Relaxed surfaces of Pd5Ni2 (P-3)

Miller indices refer to the conventional cell with roughly a = 7.2 Å, c = 6.5 Å. A slab's termination, or an adsorbate's site, needn't be the most stable one. Unless it was free, the lattice is the bulk crystal's, which may come from another functional.

A (0001) slab (12 Ni and 30 Pd atoms), relaxed in RPBE:
42
Lattice="7.349 0 0 -3.6745 6.3644 0 0 0 25.1751" pbc="T T F"
Pd 0.54 1.549 7.133
Pd -2.603 5.122 7.133
Pd 2.063 6.058 7.133
Pd 3.136 0.608 7.218
Pd 5.255 2.412 7.218
Pd 2.633 3.345 7.218
Pd 0 4.243 7.212
Pd 0 0 9.282
Ni 4.714 0.906 9.295
Ni 2.102 1.828 9.295
Ni -0.521 2.733 9.293
Ni 4.207 3.63 9.295
Ni 1.569 4.546 9.293
Ni -1.047 5.45 9.293
Pd 1.605 0.308 11.431
Pd 6.28 1.236 11.431
Pd 3.674 2.121 11.388
Pd 1.044 3.027 11.379
Pd -1.575 3.946 11.379
Pd 3.139 4.82 11.431
Pd 0.531 5.755 11.379
Pd 0.536 1.544 13.744
Pd -2.605 5.128 13.744
Pd 2.069 6.056 13.744
Pd 3.144 0.609 13.797
Pd 5.25 2.418 13.797
Pd 2.63 3.337 13.797
Pd 0 4.243 13.789
Pd 0 0 15.891
Ni 4.721 0.915 15.882
Ni 2.106 1.818 15.882
Ni -0.532 2.735 15.881
Ni 4.196 3.631 15.882
Ni 1.572 4.536 15.881
Ni -1.04 5.458 15.881
Pd 1.612 0.307 18.04
Pd 6.278 1.243 18.04
Pd 3.674 2.121 17.965
Pd 1.042 3.02 17.957
Pd -1.58 3.952 17.957
Pd 3.134 4.815 18.04
Pd 0.538 5.757 17.957

A (0001) slab with H added as an adsorbate (1 H, 12 Ni and 30 Pd atoms, net moment 0.6 μB), relaxed in RPBE with the first 21 atoms held:
43
Lattice="7.349 0 0 -3.6745 6.3644 0 0 0 25.1751" pbc="T T F"
Pd 0.54 1.549 5.883
Pd -2.603 5.122 5.883
Pd 2.063 6.058 5.883
Pd 3.136 0.608 5.968
Pd 5.255 2.412 5.968
Pd 2.633 3.345 5.968
Pd 0 4.243 5.962
Pd 0 0 8.032
Ni 4.714 0.906 8.045
Ni 2.102 1.828 8.045
Ni -0.521 2.733 8.043
Ni 4.207 3.63 8.045
Ni 1.569 4.546 8.043
Ni -1.047 5.45 8.043
Pd 3.674 2.121 10.138
Pd 1.044 3.027 10.129
Pd -1.575 3.946 10.129
Pd 0.531 5.755 10.129
Pd 1.605 0.308 10.181
Pd 6.28 1.236 10.181
Pd 3.139 4.82 10.181
Pd 3.144 0.609 12.545
Pd 0.535 1.542 12.504
Pd 5.25 2.419 12.545
Pd 2.629 3.337 12.545
Pd 0 4.243 12.534
Pd -2.607 5.13 12.504
Pd 2.072 6.057 12.504
Ni 4.723 0.922 14.634
Ni 2.111 1.813 14.634
Ni -0.536 2.731 14.632
Ni 4.189 3.629 14.634
Ni 1.577 4.535 14.632
Ni -1.042 5.463 14.632
Pd 0 0 14.668
Pd 3.674 2.121 16.716
Pd 1.046 3.032 16.698
Pd -1.572 3.943 16.698
Pd 0.526 5.755 16.698
Pd 1.624 0.316 16.855
Pd 6.263 1.249 16.855
Pd 3.136 4.8 16.855
H 0 0 17.594

A (0001) slab with H added as an adsorbate (1 H, 12 Ni and 30 Pd atoms, net moment 0.6 μB), relaxed in RPBE with the first 21 atoms held:
43
Lattice="7.349 0 0 -3.6745 6.3644 0 0 0 25.1751" pbc="T T F"
Pd 0.54 1.549 5.883
Pd -2.603 5.122 5.883
Pd 2.063 6.058 5.883
Pd 3.136 0.608 5.968
Pd 5.255 2.412 5.968
Pd 2.633 3.345 5.968
Pd 0 4.243 5.962
Pd 0 0 8.032
Ni 4.714 0.906 8.045
Ni 2.102 1.828 8.045
Ni -0.521 2.733 8.043
Ni 4.207 3.63 8.045
Ni 1.569 4.546 8.043
Ni -1.047 5.45 8.043
Pd 3.674 2.121 10.138
Pd 1.044 3.027 10.129
Pd -1.575 3.946 10.129
Pd 0.531 5.755 10.129
Pd 1.605 0.308 10.181
Pd 6.28 1.236 10.181
Pd 3.139 4.82 10.181
Pd 3.142 0.61 12.55
Pd 0.535 1.544 12.5
Pd 5.252 2.418 12.543
Pd 2.629 3.338 12.549
Pd -0.001 4.247 12.535
Pd -2.611 5.13 12.494
Pd 2.067 6.057 12.503
Ni 4.721 0.925 14.643
Ni 2.106 1.821 14.636
Ni -0.531 2.735 14.629
Ni 4.197 3.636 14.631
Ni 1.57 4.537 14.642
Ni -1.043 5.461 14.629
Pd 3.668 6.363 14.659
Pd 3.67 2.135 16.716
Pd 1.044 3.016 16.708
Pd -1.577 3.956 16.695
Pd 0.52 5.752 16.746
Pd 1.626 0.318 16.795
Pd 6.286 1.266 16.845
Pd 3.159 4.812 16.849
H 2.109 6.07 17.589

A (0001) slab with H added as an adsorbate (1 H, 12 Ni and 30 Pd atoms, net moment 0.6 μB), relaxed in RPBE with the first 21 atoms held:
43
Lattice="7.349 0 0 -3.6745 6.3644 0 0 0 25.1751" pbc="T T F"
Pd 0.54 1.549 5.883
Pd -2.603 5.122 5.883
Pd 2.063 6.058 5.883
Pd 3.136 0.608 5.968
Pd 5.255 2.412 5.968
Pd 2.633 3.345 5.968
Pd 0 4.243 5.962
Pd 0 0 8.032
Ni 4.714 0.906 8.045
Ni 2.102 1.828 8.045
Ni -0.521 2.733 8.043
Ni 4.207 3.63 8.045
Ni 1.569 4.546 8.043
Ni -1.047 5.45 8.043
Pd 3.674 2.121 10.138
Pd 1.044 3.027 10.129
Pd -1.575 3.946 10.129
Pd 0.531 5.755 10.129
Pd 1.605 0.308 10.181
Pd 6.28 1.236 10.181
Pd 3.139 4.82 10.181
Pd 0.535 1.543 12.501
Pd 5.248 2.417 12.548
Pd 0 4.241 12.54
Pd -2.606 5.129 12.494
Pd 2.069 6.056 12.493
Pd 3.142 0.609 12.557
Pd 2.628 3.338 12.553
Ni 4.717 0.924 14.638
Ni -0.529 2.735 14.634
Ni 4.191 3.618 14.637
Ni 1.565 4.528 14.638
Ni -1.049 5.454 14.632
Pd -3.667 6.358 14.648
Ni 2.107 1.822 14.653
Pd -1.589 3.945 16.704
Pd 0.531 5.746 16.699
Pd 6.258 1.232 16.787
Pd 3.682 2.124 16.779
Pd 1.017 3.029 16.769
Pd 3.128 4.821 16.79
Pd 1.59 0.279 16.853
H 2.096 1.821 17.622

A (0001) slab with S added as an adsorbate (12 Ni, 30 Pd and 1 S atoms, net moment 1.2 μB), relaxed in RPBE with the first 21 atoms held:
43
Lattice="7.349 0 0 -3.6745 6.3644 0 0 0 25.1751" pbc="T T F"
Pd 0.54 1.549 5.883
Pd -2.603 5.122 5.883
Pd 2.063 6.058 5.883
Pd 3.136 0.608 5.968
Pd 5.255 2.412 5.968
Pd 2.633 3.345 5.968
Pd 0 4.243 5.962
Pd 0 0 8.032
Ni 4.714 0.906 8.045
Ni 2.102 1.828 8.045
Ni -0.521 2.733 8.043
Ni 4.207 3.63 8.045
Ni 1.569 4.546 8.043
Ni -1.047 5.45 8.043
Pd 3.674 2.121 10.138
Pd 1.044 3.027 10.129
Pd -1.575 3.946 10.129
Pd 0.531 5.755 10.129
Pd 1.605 0.308 10.181
Pd 6.28 1.236 10.181
Pd 3.139 4.82 10.181
Pd 3.147 0.609 12.547
Pd 0.534 1.539 12.5
Pd 5.248 2.419 12.54
Pd 2.626 3.337 12.543
Pd 0 4.24 12.531
Pd -2.606 5.13 12.506
Pd 2.074 6.059 12.504
Ni 4.716 0.932 14.634
Ni 2.099 1.793 14.635
Ni -0.573 2.767 14.637
Ni 4.2 3.638 14.641
Ni 1.596 4.556 14.632
Ni -1.048 5.452 14.638
Pd -3.662 6.358 14.679
Pd 3.649 2.137 16.702
Pd 1.027 3.043 16.651
Pd 0.53 5.786 16.688
Pd 6.245 1.278 16.787
Pd -1.564 3.949 16.806
Pd 1.593 0.379 16.918
Pd 3.071 4.84 16.915
S -2.623 5.146 18.447

A (0001) slab with S added as an adsorbate (12 Ni, 30 Pd and 1 S atoms, net moment 1 μB), relaxed in RPBE with the first 21 atoms held:
43
Lattice="7.349 0 0 -3.6745 6.3644 0 0 0 25.1751" pbc="T T F"
Pd 0.54 1.549 5.883
Pd -2.603 5.122 5.883
Pd 2.063 6.058 5.883
Pd 3.136 0.608 5.968
Pd 5.255 2.412 5.968
Pd 2.633 3.345 5.968
Pd 0 4.243 5.962
Pd 0 0 8.032
Ni 4.714 0.906 8.045
Ni 2.102 1.828 8.045
Ni -0.521 2.733 8.043
Ni 4.207 3.63 8.045
Ni 1.569 4.546 8.043
Ni -1.047 5.45 8.043
Pd 3.674 2.121 10.138
Pd 1.044 3.027 10.129
Pd -1.575 3.946 10.129
Pd 0.531 5.755 10.129
Pd 1.605 0.308 10.181
Pd 6.28 1.236 10.181
Pd 3.139 4.82 10.181
Pd 3.149 0.607 12.536
Pd 0.534 1.541 12.51
Pd 5.249 2.423 12.536
Pd 2.626 3.334 12.536
Pd 0 4.243 12.528
Pd -2.607 5.132 12.51
Pd 2.073 6.056 12.51
Ni 4.745 0.955 14.637
Ni 2.129 1.778 14.637
Ni -0.565 2.715 14.633
Ni 4.149 3.631 14.637
Ni 1.606 4.518 14.633
Ni -1.041 5.497 14.633
Pd 0 0 14.68
Pd 3.674 2.121 16.718
Pd 1.039 3.022 16.667
Pd -1.577 3.954 16.667
Pd 0.538 5.754 16.667
Pd 1.65 0.317 16.915
Pd 6.25 1.27 16.915
Pd 3.124 4.777 16.915
S 0 0 18.461

A (0001) slab with S added as an adsorbate (12 Ni, 30 Pd and 1 S atoms, net moment 1.2 μB), relaxed in RPBE with the first 21 atoms held:
43
Lattice="7.349 0 0 -3.6745 6.3644 0 0 0 25.1751" pbc="T T F"
Pd 0.54 1.549 5.883
Pd -2.603 5.122 5.883
Pd 2.063 6.058 5.883
Pd 3.136 0.608 5.968
Pd 5.255 2.412 5.968
Pd 2.633 3.345 5.968
Pd 0 4.243 5.962
Pd 0 0 8.032
Ni 4.714 0.906 8.045
Ni 2.102 1.828 8.045
Ni -0.521 2.733 8.043
Ni 4.207 3.63 8.045
Ni 1.569 4.546 8.043
Ni -1.047 5.45 8.043
Pd 3.674 2.121 10.138
Pd 1.044 3.027 10.129
Pd -1.575 3.946 10.129
Pd 0.531 5.755 10.129
Pd 1.605 0.308 10.181
Pd 6.28 1.236 10.181
Pd 3.139 4.82 10.181
Pd 0.534 1.539 12.505
Pd 5.25 2.419 12.544
Pd 2.627 3.339 12.546
Pd 0.002 4.242 12.536
Pd -2.606 5.129 12.493
Pd 2.074 6.058 12.5
Pd 3.148 0.607 12.556
Ni 4.709 0.961 14.646
Ni 2.107 1.829 14.633
Ni -0.506 2.747 14.638
Ni 4.177 3.582 14.642
Ni 1.545 4.497 14.646
Ni -1.07 5.463 14.631
Pd -3.646 6.343 14.664
Pd -1.609 3.943 16.685
Pd 0.512 5.748 16.672
Pd 6.245 1.223 16.775
Pd 3.685 2.116 16.823
Pd 0.981 3.041 16.817
Pd 3.102 4.806 16.785
Pd 1.551 0.249 16.911
S 2.084 1.855 18.443
